Relaxed crystal structures

TiFeSi (Ima2), no spin, relaxed in r2SCAN:
{"group": "Ima2", "cell": {"a": 6.896, "b": 10.68, "c": 6.195}, "sites": [["Ti", "4b", 0.25, 0.1949, 0.035], ["Ti", "4b", 0.25, 0.5035, 0.1528], ["Ti", "4b", 0.25, 0.7737, 0.0004], ["Fe", "8c", 0.0342, 0.1233, 0.3557], ["Fe", "4a", 0, 0, -0.0135], ["Si", "8c", 0.0086, 0.3325, 0.2303], ["Si", "4b", 0.25, 0.9702, 0.2407]]}

Fe2BeSi2 (I4mm), relaxed in r2SCAN:
{"group": "I4mm", "cell": {"a": 2.765, "c": 12.762}, "sites": [["Fe", "2a", 0, 0, 0.3966], ["Fe", "2a", 0, 0, 0.6095], ["Si", "2a", 0, 0, 0.009], ["Si", "2a", 0, 0, 0.7964], ["Be", "2a", 0, 0, 0.1946]]}

Fe4BeSi4 (I4mm), relaxed in r2SCAN:
{"group": "I4mm", "cell": {"a": 2.747, "c": 23.659}, "sites": [["Fe", "2a", 0, 0, 0], ["Fe", "2a", 0, 0, 0.1155], ["Fe", "2a", 0, 0, 0.23], ["Fe", "2a", 0, 0, 0.3444], ["Si", "2a", 0, 0, 0.5592], ["Si", "2a", 0, 0, 0.674], ["Si", "2a", 0, 0, 0.7891], ["Si", "2a", 0, 0, 0.4449], ["Be", "2a", 0, 0, 0.8894]]}

Fe3BeSi3 (I4mm), relaxed in r2SCAN:
{"group": "I4mm", "cell": {"a": 2.752, "c": 18.209}, "sites": [["Fe", "2a", 0, 0, 0], ["Fe", "2a", 0, 0, 0.1495], ["Fe", "2a", 0, 0, 0.2981], ["Si", "2a", 0, 0, 0.5777], ["Si", "2a", 0, 0, 0.7266], ["Si", "2a", 0, 0, 0.4287], ["Be", "2a", 0, 0, 0.8569]]}

Fe3RuSi4 (Im-3m), relaxed in r2SCAN:
{"group": "Im-3m", "cell": {"a": 5.573}, "sites": [["Ru", "2a", 0, 0, 0], ["Fe", "6b", 0, 0.5, 0.5], ["Si", "8c", 0.25, 0.25, 0.25]]}

Fe3RuSi4 (R3), relaxed in r2SCAN:
{"group": "R3", "cell": {"a": 6.396, "c": 7.856}, "sites": [["Ru", "3a", 0, 0, 0.134], ["Fe", "9b", 0.3509, 0.4321, 0.2836], ["Si", "3a", 0, 0, 0.8372], ["Si", "9b", 0.2955, 0.8956, 0.0495]]}

Fe3RuSi4 (P4/mmm), relaxed in r2SCAN:
{"group": "P4/mmm", "cell": {"a": 2.787, "c": 11.081}, "sites": [["Ru", "1a", 0, 0, 0], ["Fe", "2g", 0, 0, 0.2566], ["Fe", "1b", 0, 0, 0.5], ["Si", "2h", 0.5, 0.5, 0.1363], ["Si", "2h", 0.5, 0.5, 0.3783]]}
